Relaxed structures: Si/Si0.6875Ge0.1875Sn0.125 on Ge0.99Sn0.01(001)

Each layer is strained to the substrate's lattice, and an alloy is one quasirandom cell.

Bulk Si, strained in its (001) plane (Si), relaxed in r2SCAN+rVV10:
{"group": "I4_1/amd", "origin": 2, "cell": {"a": 4.002, "c": 5.258}, "sites": [["Si", "4a", 0, 0.25, 0.875]]}

Bulk Si0.6875Ge0.1875Sn0.125, strained in its (001) plane (6 Ge, 22 Si and 4 Sn atoms), relaxed in r2SCAN+rVV10:
32
Lattice="8.003 0 0 0 8.003 0 0 0 11.1224" pbc="T T T"
Si 4.131 3.995 0.614
Si 7.874 4.014 0.591
Si 4.029 0.004 0.735
Ge 7.978 7.978 0.711
Sn 1.969 4.006 2.025
Si 6.037 4.01 2.031
Si 2.007 7.981 2.081
Si 5.995 7.989 2.077
Si 6.124 1.996 3.323
Si 5.997 6.001 3.394
Si 1.856 1.887 3.452
Si 2.014 6.092 3.521
Si 7.946 1.96 4.844
Sn 4.031 2.073 4.758
Si 4.047 5.944 4.753
Ge 7.962 6.037 4.85
Si 7.908 3.974 6.141
Si 4.11 4.13 6.21
Si 7.941 0.022 6.283
Sn 4.043 7.899 6.366
Sn 1.994 4.021 7.619
Ge 6.024 4.025 7.662
Ge 1.862 7.994 7.747
Si 6.132 7.998 7.782
Si 6.019 1.981 9.061
Si 6.043 6.034 9.08
Ge 1.993 1.95 9.185
Ge 1.971 6.06 9.208
Si 4.068 1.966 10.461
Si 7.944 2.008 10.464
Si 4.068 6.036 10.465
Si 7.943 5.989 10.466

A superlattice of the two layers (8 Ge, 82 Si and 6 Sn atoms), relaxed in r2SCAN:
96
Lattice="8.003 0 0 0 8.003 0 0 0 32.4567" pbc="T T T"
Si 7.974 0.023 0.623
Si 0.003 3.983 0.581
Si 3.994 4.127 0.678
Si 4.025 7.889 0.719
Si 1.979 4.023 1.948
Si 6.02 4.023 1.942
Si 1.979 7.986 1.952
Si 6.02 7.985 1.995
Si 2.003 2.004 3.25
Si 5.998 2.012 3.262
Si 1.966 6.003 3.288
Si 6.033 5.993 3.301
Si 0.001 2.005 4.576
Si 3.998 2.005 4.579
Si 0.001 5.999 4.63
Si 3.998 5.998 4.576
Si 4 0 5.895
Si 8.002 0.01 5.911
Si 0.001 3.991 5.916
Si 3.997 4.001 5.901
Si 2.001 0.003 7.22
Si 5.999 0.003 7.221
Si 2.001 3.996 7.221
Si 5.999 3.996 7.222
Si 2.001 2.002 8.536
Si 5.999 1.999 8.541
Si 1.998 5.997 8.531
Si 6.002 6.001 8.536
Si 3.996 2 9.847
Si 3.997 5.997 9.846
Si 0.002 2 9.857
Si 0.003 5.996 9.855
Si 3.99 -0.001 11.151
Si -0.001 3.998 11.183
Si 4.001 3.995 11.164
Si 0.008 7.999 11.168
Si 5.991 8.001 12.447
Si 2.012 3.994 12.492
Si 5.99 3.994 12.494
Si 2.009 8.001 12.496
Si 2.01 1.999 13.822
Si 5.993 1.966 13.787
Si 2.02 5.994 13.807
Si 5.981 6.025 13.772
Si 7.986 5.997 15.048
Si 4.019 1.977 15.145
Si 7.986 1.99 15.1
Si 4.019 6.012 15.152
Si 7.887 4.022 16.326
Si 4.115 3.989 16.43
Ge 0.01 7.961 16.467
Si 3.996 8.001 16.519
Sn 1.948 4.008 17.818
Si 6.054 4.012 17.79
Si 6.003 7.981 17.817
Si 2.003 7.973 17.882
Si 6.137 1.989 19.076
Si 1.846 1.886 19.238
Si 6.005 6.002 19.157
Si 2.01 6.088 19.317
Sn 4.04 2.072 20.517
Si 4.055 5.945 20.529
Si 7.939 1.956 20.624
Ge 7.957 6.039 20.633
Si 7.903 3.973 21.918
Si 4.116 4.126 21.981
Si 7.938 0.023 22.066
Sn 4.048 7.904 22.143
Sn 1.996 4.02 23.392
Ge 6.025 4.024 23.44
Ge 1.861 7.997 23.529
Si 6.136 8.001 23.568
Si 6.024 1.987 24.844
Si 6.046 6.032 24.858
Ge 1.989 1.955 24.972
Ge 1.968 6.059 24.99
Si 4.074 1.968 26.235
Si 4.074 6.041 26.237
Si 7.939 2.021 26.261
Si 7.938 5.984 26.258
Si 4.138 4 27.498
Si 7.874 4.021 27.538
Si 4.04 0.008 27.63
Ge 7.968 7.981 27.617
Sn 2.006 4.017 28.935
Si 6.005 4.02 28.956
Si 2.013 7.987 28.952
Si 5.99 7.997 29.003
Si 1.888 1.879 30.329
Si 6.102 2.011 30.256
Si 5.97 6.006 30.331
Si 2.038 6.12 30.405
Sn 4.013 1.989 31.731
Si 7.98 1.981 31.7
Si 4.018 6.029 31.732
Ge 7.989 6.026 31.703
